Relaxed structures: Fm-3m HfB12(110) on P2/c ScTaO4(110)

1 cell of HfB12(110) on 1 of ScTaO4(110), with [1-10] along [001]; the film is strained by +1.2% and −2.1% in the plane and −0.1% along its normal. The learned potential PET-MAD placed the film on the substrate, for up to three pairs of terminations. DFT then relaxed up to 6 Å on each side of the interface, with the rest of the substrate held and the rest of the film rigid, and the same atoms of each slab alone.

The interface (48 B, 4 Hf, 40 O, 10 Sc and 10 Ta atoms), relaxed in r2SCAN+rVV10:
112
Lattice="5.1084 0 0 -0.1221 7.4342 0 0 0 43.2" pbc="T T F"
O 1.364 0.898 7.312
O 1.822 4.347 7.375
Sc 1.596 6.354 7.945
Ta 1.345 2.64 8.055
O 4.725 3.022 8.468
O 3.352 6.916 8.566
O 2.232 2.359 9.69
O 0.611 6.033 9.703
Sc 4.025 3.192 10.339
Ta 4.027 6.923 10.291
O 4.88 1.213 10.539
O 3.115 5.03 10.574
O 2.382 7.325 11.344
O 0.668 3.717 11.391
Sc 1.496 1.682 11.604
Ta 1.472 5.409 11.606
O 4.951 6.382 12.135
O 3.219 2.675 12.259
O 2.223 5.328 13.333
O 0.537 1.627 13.433
Ta 4.014 2.616 13.969
Sc 3.953 6.332 13.97
O 3.092 0.713 14.207
O 4.777 4.335 14.174
O 2.383 2.98 15.032
O 0.575 6.793 15.065
Ta 1.46 1.078 15.27
Sc 1.399 4.796 15.269
O 4.937 2.066 15.806
O 3.13 5.8 15.906
O 2.223 0.995 16.999
O 0.415 4.729 17.099
Sc 3.953 1.999 17.636
Ta 3.892 5.717 17.635
O 4.777 0.002 17.839
O 2.97 3.815 17.872
O 0.575 2.46 18.731
O 2.261 6.082 18.698
Sc 1.399 0.463 18.935
Ta 1.338 4.179 18.936
O 4.815 5.168 19.471
O 3.129 1.467 19.571
O 2.062 4.088 20.678
O 0.466 0.42 20.77
Ta 3.932 1.37 21.273
Sc 3.787 5.105 21.277
O 4.649 3.111 21.463
O 2.819 6.944 21.467
O 2.406 1.82 22.516
O 0.33 5.513 22.515
Sc 1.223 3.54 22.642
Ta 1.257 7.196 22.659
O 4.861 0.752 23.095
O 2.835 4.767 23.183
O 4.994 3.119 24.236
O 2.149 7.357 24.24
Sc 3.64 1.359 24.599
Ta 3.912 4.571 24.741
O 0.201 5.703 25.276
O 2.713 3.06 25.435
B -0.041 5.336 26.687
B 2.22 2.939 26.787
B 3.349 0.015 26.86
B 4.813 0.712 26.853
B 3.289 5.662 26.927
B 0.804 1.922 27.314
B 0.774 3.915 27.359
B 2.516 1.434 27.699
B 4.517 6.633 27.718
B 2.462 4.355 27.78
B 3.408 2.891 28.276
B -0.029 2.886 28.465
Hf 1.825 6.572 28.74
B 0.993 1.571 29.176
B 0.966 4.181 29.192
B 2.705 1.697 29.418
B 4.322 6.585 29.384
B 2.673 4.034 29.46
B 0.208 0.432 30.192
B 3.578 0.475 30.229
B 1.654 2.864 30.23
B 0.125 5.319 30.195
B 3.496 5.273 30.244
B 0.932 6.599 31.086
B 2.601 6.588 31.055
Hf 4.245 2.897 31.249
B 1.749 2.873 31.947
B 0.158 0.402 32.008
B 3.522 0.398 31.994
B 0.065 5.346 32.006
B 3.434 5.354 31.991
B 2.654 1.589 32.78
B 2.607 4.166 32.793
B 0.932 1.583 32.881
B 0.882 4.161 32.859
B 4.315 6.593 32.936
Hf 1.797 6.574 33.481
B -0.02 2.873 33.597
B 3.424 2.882 33.626
B 2.559 1.577 34.53
B 2.54 4.181 34.54
B 0.813 1.799 34.689
B 0.795 3.967 34.681
B 4.4 6.598 34.676
B 3.423 0.469 35.499
B 1.889 2.883 35.475
B 3.36 5.282 35.541
B 5.072 0.594 35.59
B 5.014 5.165 35.571
Hf 4.162 2.876 35.857
B 0.727 6.617 35.866
B 2.393 6.571 35.962

The strained slab of Fm-3m HfB12(110) alone (48 B and 4 Hf atoms), relaxed in r2SCAN+rVV10:
52
Lattice="5.1084 0 0 -0.1221 7.4342 0 0 0 22.4" pbc="T T F"
B 3.341 0.028 6.592
B 4.828 0.688 6.63
B 3.291 5.761 6.596
B 4.843 5.184 6.7
B 2.104 2.9 6.767
B 0.752 1.894 7.109
B 0.753 3.935 7.143
B 2.556 4.382 7.341
B 2.536 1.397 7.38
B 4.546 6.647 7.496
B 3.356 2.896 8.029
B 5.023 2.893 8.224
Hf 1.722 6.582 8.423
B 0.898 1.643 9.021
B 2.636 1.616 9.134
B 0.829 4.119 9.067
B 2.579 4.176 9.112
B 4.371 6.612 9.167
B 3.515 0.44 9.964
B 0.14 0.503 9.99
B 1.782 2.889 9.964
B 0.036 5.283 9.997
B 3.409 5.358 9.956
B 0.863 6.617 10.805
B 2.53 6.607 10.814
Hf 4.249 2.934 10.975
B 3.505 0.419 11.74
B 1.732 2.894 11.694
B 3.416 5.375 11.737
B 0.14 0.423 11.755
B 0.047 5.367 11.753
B 2.636 1.61 12.527
B 2.589 4.187 12.539
B 0.914 1.604 12.628
B 0.865 4.182 12.606
B 4.297 6.614 12.683
Hf 1.78 6.595 13.228
B -0.037 2.893 13.344
B 3.406 2.903 13.373
B 2.542 1.597 14.277
B 2.522 4.202 14.287
B 0.795 1.82 14.436
B 0.777 3.988 14.428
B 4.383 6.618 14.423
B 3.406 0.489 15.246
B 1.871 2.904 15.222
B 5.055 0.614 15.337
B 4.996 5.186 15.318
B 3.343 5.303 15.288
Hf 4.144 2.897 15.604
B 0.709 6.638 15.613
B 2.375 6.591 15.709

The interface (48 B, 4 Hf, 40 O, 10 Sc and 10 Ta atoms), relaxed in r2SCAN+rVV10:
112
Lattice="5.1084 0 0 -0.1221 7.4342 0 0 0 43.2" pbc="T T F"
O 1.364 0.898 7.414
O 1.822 4.347 7.477
Sc 1.596 6.354 8.047
Ta 1.345 2.64 8.157
O 4.725 3.022 8.57
O 3.352 6.916 8.668
O 2.232 2.359 9.792
O 0.611 6.033 9.805
Sc 4.025 3.192 10.441
Ta 4.027 6.923 10.393
O 4.88 1.213 10.641
O 3.115 5.03 10.676
O 2.382 7.325 11.446
O 0.668 3.717 11.493
Sc 1.496 1.682 11.707
Ta 1.472 5.409 11.708
O 4.951 6.382 12.238
O 3.219 2.675 12.361
O 2.223 5.328 13.435
O 0.537 1.627 13.535
Ta 4.014 2.616 14.071
Sc 3.953 6.332 14.072
O 3.092 0.713 14.309
O 4.777 4.335 14.276
O 2.383 2.98 15.134
O 0.575 6.793 15.167
Ta 1.46 1.078 15.372
Sc 1.399 4.796 15.371
O 4.937 2.066 15.908
O 3.13 5.8 16.008
O 2.223 0.995 17.101
O 0.415 4.729 17.201
Sc 3.953 1.999 17.737
Ta 3.892 5.717 17.737
O 4.777 0.002 17.941
O 2.97 3.815 17.974
O 0.575 2.46 18.833
O 2.261 6.082 18.8
Sc 1.399 0.463 19.037
Ta 1.338 4.179 19.038
O 4.815 5.168 19.573
O 3.129 1.467 19.673
O 0.387 0.38 20.839
O 2.104 4.088 20.774
Ta 3.875 1.388 21.396
Sc 3.835 5.1 21.395
O 2.845 6.905 21.614
O 4.649 3.103 21.651
O 2.212 1.752 22.364
O 0.477 5.504 22.443
Sc 1.286 3.532 22.724
Ta 1.188 7.245 22.662
O 4.814 0.865 23.236
O 3.005 4.588 23.408
O 2.031 7.262 24.297
O 0.331 3.409 24.708
O 4.647 6.129 24.863
Sc 3.779 0.61 24.979
O 2.811 2.514 25.005
Ta 3.791 4.296 25.078
B 4.634 6.11 26.327
Hf 1.384 2.636 26.453
B 3.022 6.151 26.843
B 2.219 0.107 27.193
B 2.215 4.676 27.152
B 4.415 2.348 27.407
B 0.52 5.067 27.396
B 0.464 7.069 27.41
B 3.108 1.374 28.005
B 3.116 3.382 28.053
B 1.802 6.082 28.152
B 4.813 0.913 28.33
B 4.812 3.804 28.297
B 0.572 2.371 28.921
B 2.236 2.366 29.11
Hf 4.133 6.048 29.359
B 3.27 1.103 29.868
B 3.212 3.591 29.921
B 1.609 6.065 29.89
B 5.014 1.11 30.024
B 4.966 3.61 30.016
B 0.68 4.82 30.795
B 2.43 4.798 30.802
B 0.655 7.328 30.785
B 2.402 7.348 30.79
B 4.14 2.354 30.883
Hf 1.604 2.359 31.693
B 3.272 6.081 31.692
B 4.922 6.071 31.692
B 4.168 2.363 32.576
B 0.677 4.784 32.571
B 2.421 4.823 32.581
B 2.389 7.329 32.576
B 0.645 7.37 32.567
B 3.335 1.073 33.41
B 3.286 3.642 33.403
B 1.456 6.079 33.422
B 5.067 1.093 33.486
B 5.015 3.636 33.517
Hf 4.106 6.092 34.036
B 0.88 2.363 34.282
B 2.558 2.354 34.474
B 1.17 6.056 35.131
B 3.373 0.872 35.162
B 3.362 3.846 35.152
B 0.019 1.392 35.443
B 0.005 3.302 35.457
B 1.064 0.155 35.809
B 3.734 2.353 35.836
B 1.039 4.518 35.845
B 2.542 5.241 35.849
B 2.497 6.908 35.844

The strained slab of Fm-3m HfB12(110) alone (48 B and 4 Hf atoms), relaxed in r2SCAN+rVV10:
52
Lattice="5.1084 0 0 -0.1221 7.4342 0 0 0 22.4" pbc="T T F"
Hf 1.776 2.404 6.721
B -0.008 5.973 6.732
B 3.503 6.327 6.658
B 0.927 4.67 7.029
B 2.381 7.412 7.005
B 0.864 0.078 7.086
B 4.024 2.374 7.166
B 2.574 4.891 7.289
B -0.002 1.279 7.988
B 0.022 3.442 7.961
B 1.398 6.087 7.975
B 3.376 1.046 8.068
B 3.414 3.692 8.166
B 0.866 2.363 9.031
B 2.53 2.351 8.981
Hf 4.041 6.017 9.205
B 1.502 6.072 9.71
B 3.345 1.056 9.841
B 5.085 1.085 9.817
B 5.007 3.626 9.784
B 3.277 3.606 9.922
B 0.663 4.814 10.64
B 0.654 7.327 10.649
B 2.403 7.295 10.643
B 4.199 2.34 10.744
B 2.413 4.824 10.662
Hf 1.614 2.349 11.548
B 3.283 6.071 11.547
B 4.932 6.061 11.547
B 4.178 2.353 12.431
B 0.688 4.774 12.426
B 2.432 4.813 12.436
B 2.4 7.319 12.431
B 0.656 7.36 12.422
B 3.346 1.062 13.265
B 5.078 1.083 13.341
B 3.297 3.632 13.258
B 1.467 6.069 13.277
B 5.026 3.626 13.372
Hf 4.117 6.082 13.891
B 0.891 2.353 14.136
B 2.569 2.344 14.329
B 3.383 0.862 15.017
B 3.373 3.836 15.007
B 1.181 6.046 14.986
B 0.03 1.382 15.297
B 0.016 3.292 15.312
B 1.075 0.145 15.663
B 3.745 2.343 15.691
B 1.05 4.508 15.7
B 2.553 5.231 15.704
B 2.508 6.898 15.699

The interface (48 B, 4 Hf, 40 O, 10 Sc and 10 Ta atoms), relaxed in r2SCAN+rVV10:
112
Lattice="5.1084 0 0 -0.1221 7.4342 0 0 0 43.2" pbc="T T F"
O 1.364 0.898 7.088
O 1.822 4.347 7.151
Sc 1.596 6.354 7.721
Ta 1.345 2.64 7.831
O 4.725 3.022 8.244
O 3.352 6.916 8.342
O 2.232 2.359 9.466
O 0.611 6.033 9.479
Sc 4.025 3.192 10.115
Ta 4.027 6.923 10.067
O 4.88 1.213 10.315
O 3.115 5.03 10.35
O 2.382 7.325 11.12
O 0.668 3.717 11.167
Sc 1.496 1.682 11.381
Ta 1.472 5.409 11.382
O 4.951 6.382 11.912
O 3.219 2.675 12.035
O 2.223 5.328 13.109
O 0.537 1.627 13.209
Ta 4.014 2.616 13.745
Sc 3.953 6.332 13.746
O 4.777 4.335 13.95
O 3.092 0.713 13.983
O 2.383 2.98 14.808
O 0.575 6.793 14.841
Ta 1.46 1.078 15.046
Sc 1.399 4.796 15.045
O 4.937 2.066 15.582
O 3.13 5.8 15.682
O 2.223 0.995 16.775
O 0.415 4.729 16.875
Sc 3.953 1.999 17.412
Ta 3.892 5.717 17.411
O 4.777 0.002 17.616
O 2.97 3.815 17.648
O 0.575 2.46 18.507
O 2.261 6.082 18.474
Sc 1.399 0.463 18.711
Ta 1.338 4.179 18.712
O 4.815 5.168 19.247
O 3.129 1.467 19.347
O 2.079 4.093 20.435
O 0.456 0.391 20.575
Sc 3.795 5.131 21.039
Ta 3.915 1.375 21.069
O 4.621 3.125 21.258
O 2.836 6.948 21.308
O 2.319 1.774 22.174
O 0.362 5.571 22.206
Sc 1.262 3.53 22.338
Ta 1.252 7.261 22.465
O 4.917 0.88 22.918
O 2.815 4.716 22.935
O 0.144 3.291 24.113
O 2.336 7.387 24.086
Ta 4.026 4.638 24.41
Sc 4.074 1.391 24.764
O -0.034 6.16 24.759
O 2.822 3.139 25.312
B 2.118 7.339 25.532
B 0.662 6.564 25.943
B 0.807 0.905 26.188
B 3.297 4.21 26.379
B 2.235 5.761 26.478
B 3.192 7.294 26.855
Hf 1.353 3.203 27.06
B 4.832 7.292 27.154
B 0.759 5.837 27.64
B 0.664 1.173 27.91
B 3.625 3.643 27.977
B 2.38 0.851 28.067
B 2.413 6.361 28.105
B 4.96 4.678 28.589
B 4.866 2.45 28.71
B 3.146 2.173 28.836
B 1.085 7.24 28.839
B 3.308 5.101 29
B 2.324 3.619 29.48
B 0.649 3.603 29.669
Hf 3.795 7.42 29.962
B 4.723 4.922 30.404
B 4.828 2.374 30.53
B 1.246 7.302 30.53
B 3.042 2.357 30.588
B 2.997 4.825 30.651
B 0.509 1.149 31.392
B 3.891 3.601 31.439
B 0.427 6.05 31.403
B 2.157 6.024 31.448
B 2.239 1.175 31.451
B 2.995 7.322 32.238
B 4.669 7.314 32.237
Hf 1.354 3.609 32.363
B 3.903 3.6 33.085
B 0.531 1.152 33.166
B 0.439 6.059 33.173
B 2.267 1.131 33.269
B 2.177 6.07 33.273
B 4.828 2.393 33.986
B 4.787 4.813 33.999
B 3.121 2.353 34.11
B 3.079 4.84 34.107
B 1.222 7.324 34.202
Hf 3.818 7.333 34.444
B 0.554 3.597 35.119
B 2.351 3.593 35.11
B 4.139 2.61 35.633
B 4.097 4.559 35.642
B 0.58 7.327 35.902
B 5.026 1.308 36.135
B 4.934 5.895 36.126

The strained slab of Fm-3m HfB12(110) alone (48 B and 4 Hf atoms), relaxed in r2SCAN+rVV10:
52
Lattice="5.1084 0 0 -0.1221 7.4342 0 0 0 24" pbc="T T F"
B 2.592 2.173 6.832
B 2.561 5.064 6.831
B 3.246 3.626 7.113
B 1.76 0.866 7.36
B 1.673 6.337 7.37
B 3.022 7.33 7.987
B 4.767 7.321 8.089
Hf 1.224 3.63 8.45
B 0.575 1.198 8.828
B 3.736 3.616 8.821
B 0.495 6.021 8.815
B 2.242 1.092 9.046
B 2.159 6.14 9.057
B 4.751 2.401 9.684
B 4.717 4.828 9.686
B 3.025 2.304 9.867
B 2.993 4.932 9.872
B 1.095 7.329 9.879
B 0.427 3.621 10.723
B 2.103 3.612 10.714
Hf 3.667 7.337 10.872
B 4.638 2.331 11.502
B 4.599 4.903 11.501
B 1.12 7.332 11.533
B 2.909 2.347 11.607
B 2.87 4.884 11.615
B 0.366 1.165 12.384
B 2.096 1.19 12.443
B 3.749 3.617 12.432
B 2.014 6.04 12.441
B 0.284 6.066 12.395
B 2.852 7.338 13.23
B 4.526 7.33 13.23
Hf 1.211 3.625 13.355
B 3.76 3.616 14.077
B 0.388 1.167 14.158
B 0.296 6.075 14.165
B 2.124 1.146 14.261
B 2.035 6.086 14.266
B 4.685 2.409 14.978
B 4.644 4.828 14.992
B 2.978 2.369 15.102
B 2.937 4.856 15.099
B 1.08 7.339 15.194
Hf 3.675 7.349 15.437
B 0.412 3.613 16.112
B 2.209 3.609 16.102
B 3.997 2.626 16.625
B 3.954 4.575 16.634
B 0.438 7.343 16.894
B 4.884 1.324 17.128
B 4.792 5.911 17.118
